Relaxed structures from a DFT study of the C11b WSi2(110) / 15.5 O atoms per nm² / C11b WSi2(110) junction

They can include metastable forms and reference structures, such as a clean host or a free molecule. Learned potentials proposed many of the starting structures, and made any amorphous part.

The stack (O11Si86W43), relaxed in r2SCAN under constraints:
140
Lattice="9.0292 0 0 4.4599 7.8509 0 0 0 39" pbc="T T F"
Si 1.114 0.648 6.5
Si 5.629 0.648 6.5
W 3.372 1.963 6.5
W 7.887 1.963 6.5
Si 5.631 3.277 6.5
Si 10.145 3.277 6.5
Si 3.344 4.574 6.5
Si 7.858 4.574 6.5
W 5.602 5.888 6.5
W 10.117 5.888 6.5
Si 7.861 7.203 6.5
Si 12.375 7.203 6.5
W 0 0 8.771
W 4.515 0 8.771
Si 2.258 1.314 8.771
Si 6.773 1.314 8.771
Si 4.486 2.611 8.771
Si 9.001 2.611 8.771
W 2.23 3.925 8.771
W 6.745 3.925 8.771
Si 4.488 5.24 8.771
Si 9.003 5.24 8.771
Si 6.716 6.536 8.771
Si 11.231 6.536 8.771
Si 1.114 0.644 11.045
Si 5.63 0.648 11.044
W 3.375 1.963 11.034
W 7.889 1.963 11.038
Si 5.628 3.273 11.038
Si 10.145 3.275 11.021
Si 3.349 4.575 11.037
Si 7.858 4.572 11.044
W 5.606 5.885 11.037
W 10.12 5.89 11.033
Si 7.858 7.201 11.031
Si 12.376 7.202 11.039
W 4.498 -0.001 13.308
Si 2.25 1.308 13.291
Si 6.751 1.299 13.308
Si 9.013 2.614 13.296
W 2.229 3.922 13.29
W 6.743 3.908 13.317
Si 4.485 5.235 13.308
Si 8.989 5.235 13.288
Si 6.723 6.533 13.329
Si 11.278 6.568 13.334
W 4.463 7.845 13.319
Si 4.53 2.633 13.357
W 7.918 1.919 15.515
Si 3.346 4.6 15.5
Si 7.808 4.578 15.535
W 10.128 5.907 15.509
Si 1.104 0.629 15.58
Si 5.662 0.681 15.552
W 3.406 1.998 15.57
Si 10.174 3.284 15.551
W 5.539 5.861 15.564
Si 7.88 7.241 15.614
W 12.373 7.21 16.247
W 5.62 3.307 16.339
Si 8.151 2.528 17.881
Si 9.837 5.458 17.87
Si 3.187 2.303 17.982
Si 5.177 6.079 18.062
O 6.514 2.986 18.295
O 9.275 3.793 18.338
O 12.817 7.025 18.271
O 8.86 6.671 18.707
O 6.24 7.035 18.91
O 11.02 5.182 18.982
O 4.1 1.465 19.059
O 8.613 1.572 19.136
O 4.815 4.799 19.228
O 6.403 0.331 19.275
Si 10.758 3.591 19.489
O 7.391 4.871 19.523
Si 7.988 0.14 19.698
Si 4.873 0.201 19.731
Si 6.148 3.83 19.743
Si 7.497 6.457 19.79
W 3.96 4.766 21.322
Si 1.663 0.866 21.94
Si 8.379 2.126 22.019
W 10.715 3.446 22.012
Si 8.464 4.711 22.021
Si 10.673 6.024 22.025
W 8.386 7.344 21.962
Si 6.204 0.848 22.106
Si 3.877 2.15 22.059
Si 6.075 6.061 22.106
W 12.881 7.354 22.087
W 6.104 3.413 22.159
Si 2.789 4.1 24.222
Si 0.535 0.164 24.288
Si 5.048 0.153 24.312
W 2.779 1.447 24.295
W 7.306 1.473 24.327
Si 5.011 2.771 24.327
Si 9.556 2.775 24.293
Si 7.284 4.085 24.318
W 4.997 5.383 24.286
W 9.521 5.4 24.294
Si 7.259 6.702 24.304
Si 11.778 6.692 24.288
Si 1.664 0.817 26.574
Si 6.181 0.817 26.581
Si 3.89 2.118 26.573
Si 8.415 2.118 26.581
W 6.152 3.434 26.578
W 10.669 3.43 26.566
Si 3.892 4.742 26.569
Si 8.414 4.742 26.578
Si 6.123 6.04 26.565
Si 10.647 6.036 26.568
W 8.386 7.354 26.572
W 12.902 7.352 26.572
Si 0.523 0.152 28.839
Si 5.038 0.152 28.839
W 2.782 1.467 28.839
W 7.296 1.467 28.839
Si 5.04 2.781 28.839
Si 9.555 2.781 28.839
Si 2.753 4.078 28.839
Si 7.268 4.078 28.839
W 5.012 5.392 28.839
W 9.526 5.392 28.839
Si 7.27 6.706 28.839
Si 11.785 6.706 28.839
Si 1.668 0.818 31.11
Si 6.182 0.818 31.11
Si 3.896 2.115 31.11
Si 8.41 2.115 31.11
W 6.154 3.429 31.11
W 10.669 3.429 31.11
Si 3.898 4.744 31.11
Si 8.412 4.744 31.11
Si 6.126 6.04 31.11
Si 10.64 6.04 31.11
W 8.384 7.355 31.11
W 12.898 7.355 31.11

The stack (O11Si84W42), relaxed in r2SCAN under constraints:
137
Lattice="9.0292 0 0 4.4599 7.8509 0 0 0 39" pbc="T T F"
Si 1.114 0.648 6.5
Si 5.629 0.648 6.5
W 3.372 1.963 6.5
W 7.887 1.963 6.5
Si 5.631 3.277 6.5
Si 10.145 3.277 6.5
Si 3.344 4.574 6.5
Si 7.858 4.574 6.5
W 5.602 5.888 6.5
W 10.117 5.888 6.5
Si 7.861 7.203 6.5
Si 12.375 7.203 6.5
W 0 0 8.771
W 4.515 0 8.771
Si 2.258 1.314 8.771
Si 6.773 1.314 8.771
Si 4.486 2.611 8.771
Si 9.001 2.611 8.771
W 2.23 3.925 8.771
W 6.745 3.925 8.771
Si 4.488 5.24 8.771
Si 9.003 5.24 8.771
Si 6.716 6.536 8.771
Si 11.231 6.536 8.771
Si 1.12 0.652 11.039
Si 5.636 0.653 11.048
W 3.376 1.965 11.038
W 7.889 1.957 11.023
Si 5.626 3.27 11.041
Si 10.134 3.275 11.042
Si 3.35 4.577 11.037
W 5.601 5.89 11.029
W 10.117 5.888 11.018
Si 7.858 7.196 11.04
Si 12.371 7.203 11.043
Si 7.863 4.571 11.057
W 9.026 0.014 13.293
Si 2.258 1.314 13.301
W 6.754 3.923 13.27
W 11.244 3.948 13.273
Si 4.489 5.22 13.314
Si 8.992 5.235 13.331
Si 6.716 6.536 13.315
Si 11.242 6.545 13.304
W 8.987 7.834 13.282
Si 6.765 1.328 13.353
Si 4.524 2.631 13.372
Si 8.994 2.611 13.354
W 3.393 1.991 15.445
W 5.573 5.84 15.45
Si 3.359 4.539 15.543
Si 5.6 0.731 15.588
W 7.894 1.921 15.6
Si 10.181 3.242 15.562
Si 7.728 4.485 15.596
W 10.098 5.889 15.59
Si 12.405 7.18 15.569
Si 7.843 7.251 15.577
Si 1.144 0.594 15.656
W 5.548 3.308 16.504
O 9.954 5.766 17.52
Si 8.638 1.368 18.01
O 1.216 0.845 18.061
O 7.779 7.301 18.077
O 5.138 3.483 18.321
Si 8.967 6.342 18.629
O 7.837 0.223 18.923
Si 2.484 0.51 19.038
O 8.82 2.666 19.02
O 3.433 1.817 19.304
O 8.244 5.121 19.39
O 9.838 7.238 19.624
Si 4.663 2.8 19.806
O 6.133 1.874 19.92
Si 6.684 0.233 20.077
Si 8.682 3.766 20.156
O 6.566 7.645 20.396
W 6.698 2.331 21.904
Si 2.155 2.362 22.405
W 4.475 3.637 22.423
Si 6.704 4.996 22.441
Si 11.283 5.03 22.387
Si 8.932 6.245 22.44
Si 4.401 6.252 22.392
W 6.69 7.598 22.431
Si 4.504 1.022 22.504
Si 9.016 1.067 22.504
W 8.941 3.647 22.522
W 11.262 7.63 22.574
Si 3.351 0.394 24.705
Si 7.892 0.404 24.727
W 1.117 1.708 24.746
W 5.617 1.722 24.695
Si 3.349 3.02 24.679
Si 7.828 2.998 24.692
Si 5.592 4.314 24.679
Si 10.12 4.323 24.728
W 3.337 5.621 24.729
W 7.843 5.638 24.735
Si 5.581 6.938 24.676
Si 10.086 6.926 24.728
Si 4.497 1.056 26.979
Si 9.013 1.057 26.988
Si 2.22 2.358 26.988
Si 6.727 2.356 26.983
W 4.471 3.664 26.991
W 8.983 3.669 26.994
Si 6.721 4.978 26.98
Si 11.244 4.981 26.988
Si 4.448 6.281 26.98
Si 8.957 6.281 26.991
W 6.699 7.592 26.996
W 11.212 7.597 26.995
Si 3.353 0.392 29.254
Si 7.868 0.392 29.254
W 1.097 1.706 29.254
W 5.612 1.706 29.254
Si 3.356 3.021 29.254
Si 7.87 3.021 29.254
Si 5.583 4.317 29.254
Si 10.098 4.317 29.254
W 3.327 5.632 29.254
W 7.842 5.632 29.254
Si 5.586 6.946 29.254
Si 10.1 6.946 29.254
Si 4.498 1.058 31.525
Si 9.013 1.058 31.525
Si 2.211 2.355 31.525
Si 6.726 2.355 31.525
W 4.469 3.669 31.525
W 8.984 3.669 31.525
Si 6.728 4.983 31.525
Si 11.242 4.983 31.525
Si 4.441 6.28 31.525
Si 8.956 6.28 31.525
W 6.699 7.594 31.525
W 11.214 7.594 31.525

The stack (O11Si86W43), relaxed in r2SCAN under constraints:
140
Lattice="9.0292 0 0 4.4599 7.8509 0 0 0 39" pbc="T T F"
Si 1.114 0.648 6.5
Si 5.629 0.648 6.5
W 3.372 1.963 6.5
W 7.887 1.963 6.5
Si 5.631 3.277 6.5
Si 10.145 3.277 6.5
Si 3.344 4.574 6.5
Si 7.858 4.574 6.5
W 5.602 5.888 6.5
W 10.117 5.888 6.5
Si 7.861 7.203 6.5
Si 12.375 7.203 6.5
W 0 0 8.771
W 4.515 0 8.771
Si 2.258 1.314 8.771
Si 6.773 1.314 8.771
Si 4.486 2.611 8.771
Si 9.001 2.611 8.771
W 2.23 3.925 8.771
W 6.745 3.925 8.771
Si 4.488 5.24 8.771
Si 9.003 5.24 8.771
Si 6.716 6.536 8.771
Si 11.231 6.536 8.771
Si 1.113 0.647 11.038
Si 5.632 0.646 11.042
W 3.373 1.965 11.026
W 7.891 1.957 11.031
Si 5.628 3.277 11.038
Si 10.14 3.277 11.041
Si 3.344 4.577 11.047
Si 7.865 4.575 11.044
W 5.602 5.891 11.03
W 10.118 5.888 11.031
Si 7.861 7.2 11.033
Si 12.371 7.197 11.05
W 4.506 0.005 13.29
Si 2.246 1.309 13.295
Si 6.773 1.307 13.296
Si 4.503 2.624 13.33
Si 9.014 2.627 13.331
W 6.76 3.923 13.29
W 11.247 3.915 13.295
Si 4.463 5.231 13.316
Si 8.999 5.237 13.329
Si 6.734 6.534 13.299
W 13.474 7.838 13.323
Si 11.263 6.556 13.385
Si 1.154 0.622 15.522
Si 5.646 0.696 15.504
W 7.897 1.911 15.543
W 3.395 1.96 15.517
W 5.584 5.855 15.494
Si 5.675 3.295 15.616
Si 7.817 4.53 15.648
Si 3.303 4.56 15.591
W 10.115 5.965 15.566
Si 7.839 7.21 15.592
Si 10.172 3.31 15.681
W 12.365 7.214 16.062
Si 4.011 1.835 17.857
Si 5.028 5.888 17.886
Si 8.448 1.246 17.96
Si 9.53 6.568 17.963
O 13.109 7.35 18.091
O 5.383 2.718 18.514
O 3.675 4.99 18.516
O 4.904 0.45 18.566
O 9.769 1.901 18.616
O 8.162 5.927 18.561
O 10.557 6.221 19.187
O 3.136 2.323 19.279
O 5.833 5.412 19.331
O 7.426 1.205 19.355
O 6.667 7.792 19.384
Si 5.827 1.52 19.693
Si 1.755 1.463 19.846
Si 11.928 5.775 19.842
Si 7.216 6.286 19.868
W 4.514 3.825 20.117
W 7.882 0.581 21.437
Si 7.894 3.199 22.14
Si 10.024 4.48 22.11
Si 3.35 0.533 22.222
W 1.063 1.834 22.231
W 5.648 1.811 22.151
Si 3.319 3.162 22.174
Si 5.627 4.484 22.178
W 12.338 5.849 22.189
Si 10.106 7.092 22.213
W 7.811 5.828 22.269
Si 5.536 7.116 22.261
Si 4.493 1.223 24.432
Si 8.96 1.201 24.417
Si 6.734 2.516 24.415
W 4.453 3.83 24.443
Si 6.709 5.143 24.443
Si 11.217 5.135 24.422
Si 2.2 2.522 24.465
W 8.979 3.828 24.468
Si 4.429 6.452 24.454
Si 8.962 6.457 24.454
W 6.685 7.771 24.482
W 11.213 7.763 24.463
Si 3.347 0.56 26.727
Si 7.859 0.56 26.721
W 1.084 1.872 26.738
W 5.6 1.875 26.724
Si 3.343 3.184 26.718
Si 7.857 3.182 26.71
Si 5.578 4.482 26.72
Si 10.091 4.484 26.72
W 3.319 5.794 26.723
W 7.832 5.796 26.733
Si 5.571 7.113 26.722
Si 10.092 7.112 26.711
Si 4.488 1.224 28.988
Si 9.003 1.224 28.988
Si 2.202 2.521 28.988
Si 6.716 2.521 28.988
W 4.46 3.835 28.988
W 8.974 3.835 28.988
Si 6.718 5.149 28.988
Si 11.233 5.149 28.988
Si 4.431 6.446 28.988
Si 8.946 6.446 28.988
W 6.69 7.76 28.988
W 11.204 7.76 28.988
Si 3.344 0.558 31.259
Si 7.858 0.558 31.259
W 1.088 1.872 31.259
W 5.602 1.872 31.259
Si 3.346 3.187 31.259
Si 7.861 3.187 31.259
Si 5.574 4.483 31.259
Si 10.088 4.483 31.259
W 3.318 5.798 31.259
W 7.832 5.798 31.259
Si 5.576 7.112 31.259
Si 10.091 7.112 31.259

The stack (O11Si86W43), relaxed in r2SCAN under constraints:
140
Lattice="9.0292 0 0 4.4599 7.8509 0 0 0 39" pbc="T T F"
Si 1.114 0.648 6.5
Si 5.629 0.648 6.5
W 3.372 1.963 6.5
W 7.887 1.963 6.5
Si 5.631 3.277 6.5
Si 10.145 3.277 6.5
Si 3.344 4.574 6.5
Si 7.858 4.574 6.5
W 5.602 5.888 6.5
W 10.117 5.888 6.5
Si 7.861 7.203 6.5
Si 12.375 7.203 6.5
W 0 0 8.771
W 4.515 0 8.771
Si 2.258 1.314 8.771
Si 6.773 1.314 8.771
Si 4.486 2.611 8.771
Si 9.001 2.611 8.771
W 2.23 3.925 8.771
W 6.745 3.925 8.771
Si 4.488 5.24 8.771
Si 9.003 5.24 8.771
Si 6.716 6.536 8.771
Si 11.231 6.536 8.771
Si 1.109 0.645 11.043
Si 5.628 0.649 11.035
W 3.372 1.964 11.029
W 7.89 1.96 11.037
Si 5.63 3.279 11.031
Si 10.145 3.278 11.026
Si 3.346 4.577 11.043
Si 7.858 4.574 11.05
W 5.6 5.893 11.041
W 10.119 5.89 11.036
Si 7.855 7.2 11.027
Si 12.373 7.2 11.041
Si 2.241 1.304 13.278
Si 6.752 1.308 13.284
Si 4.536 2.644 13.332
Si 9.011 2.62 13.308
W 2.229 3.923 13.302
W 6.749 3.935 13.306
Si 4.482 5.232 13.314
Si 9.002 5.239 13.306
Si 6.721 6.534 13.329
W 4.455 7.842 13.345
W 8.964 7.847 13.292
Si 11.274 6.561 13.364
Si 5.647 0.649 15.501
W 3.401 1.995 15.492
W 7.833 1.958 15.504
Si 3.349 4.607 15.542
Si 1.106 0.629 15.581
Si 10.171 3.299 15.604
Si 7.85 4.521 15.561
W 5.602 5.847 15.603
W 10.154 5.914 15.562
Si 7.891 7.244 15.586
W 5.58 3.236 16.239
W 12.392 7.192 16.274
Si 8.196 1.684 17.892
Si 3.423 2.342 17.962
Si 9.594 6.081 18.01
Si 6.36 5.885 18.053
O 5.028 3.001 18.194
O 12.529 7.831 18.213
O 7.973 6.566 18.287
O 9.491 2.163 18.711
O 2.594 3.484 18.772
O 9.48 4.776 18.991
O 5.916 7.144 19.045
O 10.204 7.26 18.989
O 3.463 1.147 19.062
O 6.822 4.513 19.125
O 6.976 1.801 19.163
Si 5.94 3.132 19.616
Si 10.179 3.412 19.569
Si 7.082 0.015 19.67
Si 7.396 7.598 19.67
Si 4.073 5.425 20.161
W 7.644 4.688 21.217
Si 0.901 0.773 21.947
Si 5.378 0.777 22.015
Si 3.087 2.019 22.006
W 5.423 3.389 22.007
Si 2.996 4.616 22
Si 5.422 6.013 22.036
Si 9.82 5.954 22.034
W 12.098 7.334 22.013
Si 7.663 2.088 22.087
W 9.847 3.357 22.083
W 7.621 7.243 22.102
Si 6.536 4.038 24.215
W 4.231 5.319 24.244
Si 4.277 0.087 24.285
Si 8.786 0.097 24.25
W 2.005 1.398 24.297
W 6.508 1.408 24.3
Si 4.247 2.711 24.278
Si 8.754 2.71 24.298
Si 11.001 4.013 24.285
W 8.753 5.319 24.317
Si 6.488 6.624 24.293
Si 10.991 6.641 24.258
Si 3.118 2.048 26.549
Si 5.346 5.968 26.541
Si 9.863 5.972 26.535
Si 0.883 0.744 26.554
Si 5.399 0.748 26.56
Si 7.629 2.05 26.552
W 5.369 3.366 26.554
W 9.888 3.356 26.567
Si 3.114 4.674 26.551
Si 7.626 4.673 26.552
W 7.602 7.289 26.567
W 12.122 7.282 26.553
Si 4.256 0.083 28.819
Si 8.771 0.083 28.819
W 2 1.397 28.819
W 6.514 1.397 28.819
Si 4.258 2.711 28.819
Si 8.773 2.711 28.819
Si 6.486 4.008 28.819
Si 11.001 4.008 28.819
W 4.23 5.322 28.819
W 8.744 5.322 28.819
Si 6.488 6.637 28.819
Si 11.003 6.637 28.819
Si 0.886 0.749 31.09
Si 5.401 0.749 31.09
Si 3.114 2.045 31.09
Si 7.628 2.045 31.09
W 5.372 3.36 31.09
W 9.887 3.36 31.09
Si 3.116 4.674 31.09
Si 7.631 4.674 31.09
Si 5.344 5.971 31.09
Si 9.858 5.971 31.09
W 7.602 7.285 31.09
W 12.117 7.285 31.09

The stack (O11Si84W42), relaxed in r2SCAN under constraints:
137
Lattice="9.0292 0 0 4.4599 7.8509 0 0 0 39" pbc="T T F"
Si 1.114 0.648 6.5
Si 5.629 0.648 6.5
W 3.372 1.963 6.5
W 7.887 1.963 6.5
Si 5.631 3.277 6.5
Si 10.145 3.277 6.5
Si 3.344 4.574 6.5
Si 7.858 4.574 6.5
W 5.602 5.888 6.5
W 10.117 5.888 6.5
Si 7.861 7.203 6.5
Si 12.375 7.203 6.5
W 0 0 8.771
W 4.515 0 8.771
Si 2.258 1.314 8.771
Si 6.773 1.314 8.771
Si 4.486 2.611 8.771
Si 9.001 2.611 8.771
W 2.23 3.925 8.771
W 6.745 3.925 8.771
Si 4.488 5.24 8.771
Si 9.003 5.24 8.771
Si 6.716 6.536 8.771
Si 11.231 6.536 8.771
Si 1.123 0.654 11.047
W 3.372 1.962 11.026
W 7.888 1.961 11.026
Si 5.625 3.269 11.046
Si 10.138 3.269 11.04
Si 3.351 4.573 11.034
Si 7.862 4.574 11.031
W 5.607 5.888 11.033
W 10.115 5.887 11.029
Si 12.371 7.201 11.034
Si 5.63 0.654 11.056
Si 7.856 7.203 11.051
W 4.506 0.02 13.301
W 9.024 0.005 13.285
Si 4.491 2.607 13.348
Si 9.007 2.606 13.34
W 2.254 3.907 13.273
W 6.747 3.898 13.288
Si 4.491 5.233 13.284
Si 8.981 5.243 13.295
Si 11.239 6.541 13.295
Si 2.268 1.304 13.355
Si 6.766 1.301 13.36
Si 6.753 6.549 13.368
W 5.605 5.85 15.438
W 10.069 5.905 15.401
Si 1.082 0.564 15.577
W 7.933 1.958 15.58
Si 5.711 3.253 15.589
Si 10.138 3.354 15.553
Si 7.854 4.555 15.611
Si 3.23 4.657 15.585
Si 12.382 7.195 15.614
Si 5.623 0.616 15.668
W 3.349 1.983 15.682
W 7.869 7.144 16.081
O 3.142 2.096 17.627
O 7.839 7.163 17.925
Si 8.196 2.376 18.196
O 7.674 3.914 18.619
O 9.766 2.394 18.801
Si 2.323 2.21 19.01
O 7.313 1.4 19.27
Si 8.037 7.485 19.483
O 5.102 0.093 19.777
O 3.078 3.408 19.83
O 2.563 0.831 19.89
Si 7.086 4.601 19.949
O 5.442 4.663 19.875
O 7.674 6.094 20.21
Si 6.172 1.152 20.402
Si 4.331 3.837 20.788
O 7.551 3.703 21.235
W 6.136 2.621 22.398
Si 1.624 2.685 23.127
Si 10.694 5.345 23.06
Si 3.87 6.601 23.102
W 6.229 0.107 23.23
Si 3.952 1.383 23.179
Si 8.487 1.383 23.187
W 3.952 4.005 23.226
W 8.394 3.994 23.203
Si 8.384 6.579 23.155
W 1.696 0.072 23.297
Si 6.153 5.35 23.279
Si 7.304 3.329 25.324
Si 2.809 0.719 25.435
Si 7.322 0.731 25.392
W 5.062 2.022 25.444
Si 2.79 3.339 25.408
Si 5.046 4.631 25.429
Si 9.565 4.651 25.406
W 11.808 5.952 25.437
Si 5.029 7.269 25.424
Si 9.544 7.255 25.415
W 9.586 2.039 25.468
W 7.306 5.961 25.489
W 1.69 0.069 27.715
W 6.211 0.068 27.71
Si 3.95 1.386 27.678
Si 8.454 1.385 27.691
Si 1.67 2.688 27.702
Si 6.186 2.684 27.681
W 3.921 3.997 27.721
W 8.435 3.992 27.711
Si 6.177 5.299 27.702
Si 10.69 5.304 27.688
Si 3.898 6.609 27.694
Si 8.421 6.609 27.71
Si 2.807 0.719 29.967
Si 7.321 0.719 29.967
W 5.065 2.033 29.967
W 9.58 2.033 29.967
Si 2.809 3.348 29.967
Si 7.323 3.348 29.967
Si 5.037 4.644 29.967
Si 9.551 4.644 29.967
W 7.295 5.959 29.967
W 11.81 5.959 29.967
Si 5.039 7.273 29.967
Si 9.553 7.273 29.967
W 1.693 0.07 32.238
W 6.207 0.07 32.238
Si 3.951 1.385 32.238
Si 8.466 1.385 32.238
Si 1.664 2.681 32.238
Si 6.179 2.681 32.238
W 3.923 3.996 32.238
W 8.437 3.996 32.238
Si 6.181 5.31 32.238
Si 10.696 5.31 32.238
Si 3.894 6.607 32.238
Si 8.409 6.607 32.238

The stack (O11Si86W43, net moment 0.7 μB), relaxed in r2SCAN under constraints:
140
Lattice="9.0292 0 0 4.4599 7.8509 0 0 0 39" pbc="T T F"
Si 1.114 0.648 6.5
Si 5.629 0.648 6.5
W 3.372 1.963 6.5
W 7.887 1.963 6.5
Si 5.631 3.277 6.5
Si 10.145 3.277 6.5
Si 3.344 4.574 6.5
Si 7.858 4.574 6.5
W 5.602 5.888 6.5
W 10.117 5.888 6.5
Si 7.861 7.203 6.5
Si 12.375 7.203 6.5
W 0 0 8.771
W 4.515 0 8.771
Si 2.258 1.314 8.771
Si 6.773 1.314 8.771
Si 4.486 2.611 8.771
Si 9.001 2.611 8.771
W 2.23 3.925 8.771
W 6.745 3.925 8.771
Si 4.488 5.24 8.771
Si 9.003 5.24 8.771
Si 6.716 6.536 8.771
Si 11.231 6.536 8.771
Si 5.636 0.648 11.04
W 3.374 1.965 11.021
W 7.886 1.962 11.028
Si 5.628 3.275 11.034
Si 10.142 3.274 11.04
Si 3.345 4.581 11.044
Si 7.863 4.574 11.041
W 5.604 5.886 11.029
W 10.118 5.89 11.023
Si 7.856 7.203 11.038
Si 1.113 0.647 11.057
Si 12.372 7.2 11.051
Si 2.235 1.306 13.315
Si 6.765 1.293 13.321
Si 4.495 2.621 13.302
Si 9.012 2.608 13.328
W 6.756 3.927 13.303
W 11.254 3.937 13.283
Si 4.471 5.242 13.319
Si 9.012 5.246 13.298
Si 6.725 6.541 13.323
W 4.464 7.845 13.302
W 8.98 7.849 13.278
Si 11.274 6.564 13.373
W 7.849 1.92 15.539
W 3.339 1.979 15.471
Si 7.912 4.543 15.517
Si 1.066 0.628 15.634
Si 5.615 0.675 15.582
Si 5.585 3.248 15.557
Si 10.173 3.296 15.604
Si 3.338 4.577 15.597
W 5.619 5.861 15.551
W 10.144 5.926 15.555
Si 7.874 7.271 15.552
W 12.381 7.163 16.372
Si 6.474 5.51 17.788
Si 7.827 2.637 17.882
Si 3.322 2.082 17.971
Si 9.664 6.303 17.986
O 12.401 7.078 18.342
O 9.27 3.218 18.361
O 4.869 2.292 18.517
O 6.756 3.948 18.536
O 7.977 6.235 18.451
O 2.567 0.817 18.737
O 9.997 7.725 18.766
O 2.738 3.404 18.916
O 5.76 6.298 19.127
O 10.445 5.364 19.178
O 7.446 1.664 19.26
Si 6.991 0.041 19.511
Si 5.382 3.433 19.543
Si 10.247 3.738 19.572
Si 7.104 7.315 19.645
W 3.819 5.428 19.7
W 7.415 2.153 21.327
Si 0.669 0.823 21.936
Si 2.884 2.085 21.938
Si 2.846 4.722 21.888
Si 7.432 4.76 21.947
Si 9.611 6.044 21.918
Si 5.129 6.06 21.866
W 11.886 7.402 21.922
Si 5.166 0.838 21.978
W 5.196 3.427 21.975
W 9.642 3.4 21.981
W 7.383 7.351 22.046
Si 4.054 0.162 24.223
Si 8.549 0.166 24.181
W 1.772 1.468 24.226
W 6.299 1.469 24.211
Si 8.498 2.748 24.165
Si 4.014 2.779 24.197
Si 6.277 4.077 24.184
Si 10.769 4.075 24.209
W 3.991 5.388 24.173
W 8.526 5.387 24.227
Si 6.242 6.693 24.201
Si 10.773 6.705 24.172
Si 0.652 0.815 26.468
Si 5.176 0.817 26.468
Si 2.888 2.114 26.476
Si 7.404 2.115 26.468
W 5.142 3.43 26.473
W 9.658 3.425 26.485
Si 2.885 4.741 26.464
Si 7.402 4.737 26.468
Si 5.115 6.038 26.466
Si 9.637 6.039 26.472
W 11.89 7.348 26.475
W 7.372 7.351 26.484
Si 4.029 0.15 28.738
Si 8.543 0.15 28.738
W 1.772 1.464 28.738
W 6.287 1.464 28.738
Si 4.031 2.779 28.738
Si 8.545 2.779 28.738
Si 6.259 4.075 28.738
Si 10.773 4.075 28.738
W 4.002 5.39 28.738
W 8.517 5.39 28.738
Si 6.261 6.704 28.738
Si 10.775 6.704 28.738
Si 0.658 0.816 31.009
Si 5.173 0.816 31.009
Si 2.886 2.113 31.009
Si 7.401 2.113 31.009
W 5.145 3.427 31.009
W 9.659 3.427 31.009
Si 2.888 4.741 31.009
Si 7.403 4.741 31.009
Si 5.116 6.038 31.009
Si 9.631 6.038 31.009
W 7.375 7.352 31.009
W 11.889 7.352 31.009

The stack (O11Si86W43, net moment 1.1 μB), relaxed in r2SCAN under constraints:
140
Lattice="9.0292 0 0 4.4599 7.8509 0 0 0 39" pbc="T T F"
Si 1.114 0.648 6.5
Si 5.629 0.648 6.5
W 3.372 1.963 6.5
W 7.887 1.963 6.5
Si 5.631 3.277 6.5
Si 10.145 3.277 6.5
Si 3.344 4.574 6.5
Si 7.858 4.574 6.5
W 5.602 5.888 6.5
W 10.117 5.888 6.5
Si 7.861 7.203 6.5
Si 12.375 7.203 6.5
W 0 0 8.771
W 4.515 0 8.771
Si 2.258 1.314 8.771
Si 6.773 1.314 8.771
Si 4.486 2.611 8.771
Si 9.001 2.611 8.771
W 2.23 3.925 8.771
W 6.745 3.925 8.771
Si 4.488 5.24 8.771
Si 9.003 5.24 8.771
Si 6.716 6.536 8.771
Si 11.231 6.536 8.771
Si 5.638 0.647 11.041
W 3.375 1.963 11.02
W 7.888 1.961 11.029
Si 5.63 3.274 11.034
Si 10.144 3.273 11.042
Si 3.348 4.581 11.046
Si 7.864 4.574 11.042
W 5.606 5.885 11.03
W 10.12 5.889 11.023
Si 7.857 7.201 11.041
Si 1.114 0.646 11.058
Si 12.374 7.199 11.053
Si 2.237 1.302 13.318
Si 6.767 1.29 13.328
Si 4.498 2.619 13.295
Si 9.014 2.606 13.328
W 6.757 3.925 13.304
W 11.256 3.937 13.284
Si 4.473 5.241 13.328
Si 9.014 5.245 13.3
Si 6.727 6.54 13.329
W 4.465 7.842 13.304
W 8.982 7.845 13.277
Si 11.278 6.562 13.372
W 7.847 1.913 15.543
W 3.337 1.972 15.461
Si 5.579 3.241 15.547
Si 7.922 4.527 15.519
Si 1.075 0.627 15.639
Si 5.612 0.662 15.59
Si 10.18 3.294 15.603
Si 3.344 4.569 15.619
W 5.625 5.861 15.564
W 10.152 5.92 15.554
Si 7.882 7.262 15.565
W 12.396 7.173 16.384
Si 6.518 5.426 17.782
Si 7.722 2.627 17.896
Si 3.25 1.867 17.965
Si 9.735 6.149 18.007
O 9.082 3.346 18.402
O 12.455 7.14 18.378
O 2.696 0.429 18.521
O 6.573 3.854 18.492
O 8.073 5.956 18.533
O 4.757 2.177 18.581
O 9.987 7.583 18.809
O 2.45 2.839 19.024
O 10.676 5.203 19.092
O 5.836 6.201 19.147
O 7.375 1.654 19.282
Si 6.954 0.036 19.545
Si 5.176 3.408 19.541
Si 10.195 3.642 19.578
W 3.91 5.613 19.743
Si 7.22 7.138 19.658
W 7.406 2.166 21.345
Si 2.875 2.105 21.934
Si 2.857 4.73 21.885
Si 5.147 6.086 21.904
Si 0.668 0.846 21.951
Si 5.164 0.859 22.001
W 5.192 3.441 22
W 9.624 3.428 22.015
Si 7.419 4.769 21.971
Si 9.612 6.054 21.953
W 11.873 7.413 21.955
W 7.39 7.372 22.062
Si 4.054 0.182 24.245
Si 8.551 0.186 24.204
W 6.301 1.488 24.235
Si 4.012 2.798 24.212
Si 8.497 2.768 24.189
Si 6.277 4.096 24.209
Si 10.772 4.096 24.226
W 3.992 5.41 24.199
Si 6.246 6.716 24.223
Si 10.771 6.721 24.2
W 1.773 1.487 24.251
W 8.523 5.408 24.254
Si 0.655 0.832 26.49
Si 5.178 0.834 26.493
Si 2.892 2.132 26.497
Si 7.407 2.132 26.492
W 5.146 3.446 26.499
W 9.661 3.442 26.511
Si 2.888 4.757 26.487
Si 7.404 4.753 26.493
Si 5.119 6.055 26.489
Si 9.64 6.056 26.495
W 7.376 7.368 26.512
W 11.893 7.365 26.501
Si 4.034 0.164 28.764
Si 8.548 0.164 28.764
W 1.778 1.478 28.764
W 6.292 1.478 28.764
Si 4.036 2.793 28.764
Si 8.551 2.793 28.764
Si 6.264 4.089 28.764
Si 10.778 4.089 28.764
W 4.008 5.404 28.764
W 8.522 5.404 28.764
Si 6.266 6.718 28.764
Si 10.781 6.718 28.764
Si 0.664 0.83 31.035
Si 5.178 0.83 31.035
Si 2.892 2.127 31.035
Si 7.406 2.127 31.035
W 5.15 3.441 31.035
W 9.665 3.441 31.035
Si 2.894 4.756 31.035
Si 7.408 4.756 31.035
Si 5.121 6.052 31.035
Si 9.636 6.052 31.035
W 7.38 7.367 31.035
W 11.894 7.367 31.035
